Relaxed structures: I4/mmm MoSi2(001) on Pnma SrSnO3(001)

9 cells of MoSi2(001) on 2 of SrSnO3(001), with [1-30] along [110]; the film is strained by +3.2% and −2.7% in the plane and +0.4% along its normal. The learned potential PET-MAD placed the film on the substrate, for up to three pairs of terminations. DFT then relaxed up to 6 Å on each side of the interface, with the rest of the substrate held and the rest of the film rigid, and the same atoms of each slab alone.

The strained slab of I4/mmm MoSi2(001) alone (27 Mo and 54 Si atoms), relaxed in r2SCAN+rVV10:
81
Lattice="5.7189 8.081 0 -5.7189 8.081 0 0 0 24" pbc="T T F"
Si -0.566 1.983 6.92
Si 1.976 3.778 6.92
Si -2.472 4.676 6.92
Si 0.07 6.472 6.92
Si -4.378 7.37 6.92
Si 2.611 8.268 6.92
Si -1.837 9.166 6.92
Si 0.705 10.961 6.92
Si -1.201 13.655 6.92
Mo -0.248 4.227 8.12
Mo 2.293 6.023 8.12
Mo -2.155 6.921 8.12
Mo 4.835 7.819 8.12
Mo 0.387 8.717 8.12
Mo -4.061 9.614 8.12
Mo 2.929 10.512 8.12
Mo -1.519 11.41 8.12
Mo 1.023 13.206 8.12
Si -0.566 1.982 9.403
Si 1.976 3.778 9.403
Si -2.472 4.676 9.403
Si 0.069 6.472 9.403
Si -4.379 7.37 9.403
Si 2.611 8.268 9.403
Si -1.837 9.166 9.403
Si 0.705 10.961 9.403
Si -1.202 13.655 9.403
Si -0.25 4.226 10.703
Si 2.292 6.022 10.703
Si -2.156 6.92 10.703
Si 4.834 7.818 10.703
Si 0.386 8.716 10.703
Si -4.062 9.614 10.703
Si 2.927 10.512 10.703
Si -1.521 11.409 10.703
Si 1.021 13.205 10.703
Mo -0.568 1.982 12.002
Mo 1.974 3.777 12.002
Mo -2.474 4.675 12.002
Mo 0.068 6.471 12.002
Mo -4.38 7.369 12.002
Mo 2.61 8.267 12.002
Mo -1.838 9.165 12.002
Mo 0.703 10.96 12.002
Mo -1.203 13.654 12.002
Si -0.251 4.226 13.274
Si 2.291 6.021 13.274
Si -2.157 6.919 13.274
Si 4.833 7.817 13.274
Si 0.385 8.715 13.274
Si -4.063 9.613 13.274
Si 2.926 10.511 13.274
Si -1.522 11.409 13.274
Si 1.02 13.204 13.274
Si -0.567 1.981 14.578
Si 1.975 3.776 14.578
Si -2.473 4.674 14.578
Si 0.069 6.47 14.578
Si -4.379 7.368 14.578
Si 2.61 8.266 14.578
Si -1.838 9.164 14.578
Si 0.704 10.96 14.578
Si -1.202 13.653 14.578
Mo -0.25 4.226 15.829
Mo 2.292 6.021 15.829
Mo -2.156 6.919 15.829
Mo 4.833 7.817 15.829
Mo 0.385 8.715 15.829
Mo -4.063 9.613 15.829
Mo 2.927 10.511 15.829
Mo -1.521 11.409 15.829
Mo 1.021 13.204 15.829
Si -0.566 1.98 17.073
Si 1.976 3.776 17.073
Si -2.472 4.674 17.073
Si 0.07 6.47 17.073
Si -4.378 7.367 17.073
Si 2.611 8.265 17.073
Si -1.837 9.163 17.073
Si 0.705 10.959 17.073
Si -1.201 13.653 17.073

The interface (27 Mo, 84 O, 54 Si, 28 Sn and 28 Sr atoms), relaxed in r2SCAN+rVV10:
221
Lattice="5.7189 8.081 0 -5.7189 8.081 0 0 0 44.8" pbc="T T F"
O -1.842 4.15 6.691
O -1.842 12.231 6.691
O -3.978 7.946 6.793
O 1.741 7.946 6.793
O 0.166 2.074 7.456
O 0.166 10.155 7.456
Sr -2.95 10.167 7.589
Sr 2.769 10.167 7.589
Sr -2.862 6.077 7.784
Sr 2.857 6.077 7.784
Sn -0.279 4.011 7.881
Sn -5.554 8.137 7.92
Sn 0.165 8.137 7.92
Sn -0.28 12.092 7.881
O -0.119 6.061 8.127
O -0.119 14.142 8.127
O -1.647 8.353 8.901
O 4.072 8.353 8.901
O 1.373 3.887 9.191
O 1.373 11.968 9.191
O -1.497 3.526 9.366
O -1.497 11.607 9.366
O -4.571 8.268 9.663
O 1.148 8.268 9.663
O -2.863 6.059 10.311
O 2.856 6.059 10.311
Sr -0.066 2.052 10.729
Sn 2.849 4.03 10.709
Sr 0.142 6.07 10.737
Sn -2.838 8.087 10.695
Sn 2.881 8.087 10.695
Sr -0.066 10.133 10.729
Sn 2.849 12.111 10.709
Sr 0.142 14.151 10.737
O -2.907 10.088 11.12
O 2.812 10.088 11.12
O -1.244 4.323 11.955
O -1.244 7.799 11.955
O 4.475 7.799 11.955
O -1.244 12.404 11.955
O 1.616 4.323 12.33
O -4.103 7.799 12.33
O 1.616 7.799 12.33
O 1.616 12.404 12.33
O 0.071 2.02 13.191
O 0.071 10.101 13.191
Sr -2.712 6.061 13.543
Sr 3.007 6.061 13.543
Sn 0 0 13.572
Sn 0 4.04 13.572
Sn 0 8.081 13.572
Sr -3.007 10.101 13.601
Sr 2.712 10.101 13.601
Sn 0 12.121 13.572
O -0.071 6.061 13.952
O -0.071 14.142 13.952
O -1.615 3.758 14.814
O -1.616 8.363 14.814
O 4.103 8.363 14.814
O -1.615 11.839 14.814
O 1.244 3.758 15.189
O -4.475 8.363 15.189
O 1.244 8.363 15.189
O 1.244 11.839 15.189
O -2.93 6.061 16.05
O 2.789 6.061 16.05
Sr -0.148 2.02 16.402
Sn -2.859 4.04 16.431
Sn 2.86 4.04 16.431
Sn -2.86 8.081 16.431
Sn 2.859 8.081 16.431
Sr -0.148 10.101 16.402
Sr 0.148 6.061 16.46
Sr 0.148 14.142 16.46
O -2.789 10.101 16.811
O 2.93 10.101 16.811
O -1.244 4.323 17.673
O -1.244 7.799 17.673
O 4.475 7.799 17.673
O -1.244 12.404 17.673
O 1.616 4.323 18.048
O -4.103 7.799 18.048
O 1.616 7.799 18.048
O 1.616 12.404 18.048
O 0.071 2.02 18.91
O 0.071 10.101 18.91
Sn 0 0 19.29
Sn 0 4.04 19.29
Sr -2.712 6.061 19.261
Sr 3.007 6.061 19.261
Sn 0 8.081 19.29
Sr -3.007 10.101 19.319
Sr 2.712 10.101 19.319
Sn 0 12.121 19.29
O -0.071 6.061 19.67
O -0.071 14.142 19.67
O -1.615 3.758 20.532
O -1.616 8.363 20.532
O 4.103 8.363 20.532
O -1.615 11.839 20.532
O 1.226 3.791 20.943
O 1.229 8.34 20.944
O -4.446 8.365 20.869
O 1.255 11.842 20.892
O -2.864 6.067 21.736
O 2.789 6.059 21.722
Sr -0.176 1.993 21.895
Sr -0.143 10.13 22.101
Sn -2.865 4.069 22.152
Sn 2.847 4.063 22.166
Sr 0.105 6.138 22.159
Sn 2.876 8.035 22.164
Sn -2.86 8.081 22.156
Sr 0.108 14.049 22.176
O 2.96 10.091 22.444
O -2.881 10.11 22.577
O -1.301 4.427 23.503
O 4.465 7.641 23.545
O -1.289 7.848 23.477
O -1.364 12.352 23.487
O -4.213 7.648 23.638
O 1.517 12.496 23.668
O 1.695 7.724 23.832
O 1.604 4.531 23.866
O -0.243 2.005 24.281
O 0.289 10.052 24.52
Sr 2.829 9.962 24.843
Sn 0.062 3.867 24.905
Sr -2.807 6.067 25.036
Sn -5.558 8.241 24.971
Sr -2.478 10.298 25.029
Sr 3.203 6.107 25.078
Sn 0.077 8.091 25.166
Sn 0.227 12.001 25.262
O 0.393 14.599 26.077
O -0.729 5.207 26.162
O -3.135 8.288 26.157
O 4.293 8.619 26.214
O 2.29 11.88 26.189
O 1.206 2.9 26.264
Si -0.821 5.321 27.85
Si 1.671 7.26 27.826
Si -2.933 8.184 27.793
Si 2.387 11.768 27.842
Si 0.435 14.521 27.798
Si 1.069 2.763 27.913
Si 4.271 8.895 27.869
Si -0.211 9.92 27.863
Si -2.062 12.57 27.857
Mo -1.167 3.146 29.133
Mo 1.374 5.006 29.142
Mo -3.058 5.911 29.078
Mo 3.946 6.73 29.145
Mo -0.581 7.646 29.135
Mo 2.042 9.467 29.054
Mo -2.436 10.377 29.106
Mo -4.998 8.597 29.175
Mo 0.164 12.199 29.151
Si 1.076 2.76 30.427
Si -0.833 5.409 30.405
Si 1.688 7.239 30.36
Si -2.76 8.143 30.397
Si 4.218 8.989 30.417
Si -0.197 9.922 30.36
Si 2.348 11.712 30.399
Si -2.097 12.601 30.378
Si 0.434 14.42 30.407
Si -1.157 3.181 31.713
Si 1.389 4.993 31.709
Si -3.063 5.885 31.715
Si 3.923 6.766 31.713
Si -0.525 7.675 31.698
Si -4.972 8.575 31.725
Si 2.014 9.467 31.703
Si -2.423 10.37 31.709
Si 0.116 12.162 31.704
Mo 1.066 2.736 33.008
Mo -0.84 5.43 33.008
Mo 1.701 7.226 33.008
Mo -2.747 8.124 33.008
Mo 4.243 9.022 33.008
Mo -0.205 9.92 33.008
Mo 2.337 11.715 33.008
Mo -2.111 12.613 33.008
Mo 0.43 14.409 33.008
Si -1.159 3.185 34.281
Si 1.383 4.98 34.281
Si -3.065 5.878 34.281
Si 3.924 6.776 34.281
Si -0.524 7.674 34.281
Si -4.972 8.572 34.281
Si 2.018 9.47 34.281
Si -2.43 10.368 34.281
Si 0.112 12.164 34.281
Si 1.067 2.736 35.584
Si -0.84 5.429 35.584
Si 1.702 7.225 35.584
Si -2.746 8.123 35.584
Si 4.244 9.021 35.584
Si -0.204 9.919 35.584
Si 2.338 11.714 35.584
Si -2.11 12.612 35.584
Si 0.431 14.408 35.584
Mo -1.158 3.185 36.835
Mo 1.383 4.981 36.835
Mo -3.065 5.878 36.835
Mo 3.925 6.776 36.835
Mo -0.523 7.674 36.835
Mo -4.971 8.572 36.835
Mo 2.019 9.47 36.835
Mo -2.429 10.368 36.835
Mo 0.112 12.164 36.835
Si 1.068 2.735 38.079
Si -0.839 5.429 38.079
Si 1.703 7.225 38.079
Si -2.745 8.122 38.079
Si 4.245 9.02 38.079
Si -0.203 9.918 38.079
Si 2.338 11.714 38.079
Si -2.109 12.612 38.079
Si 0.432 14.408 38.079
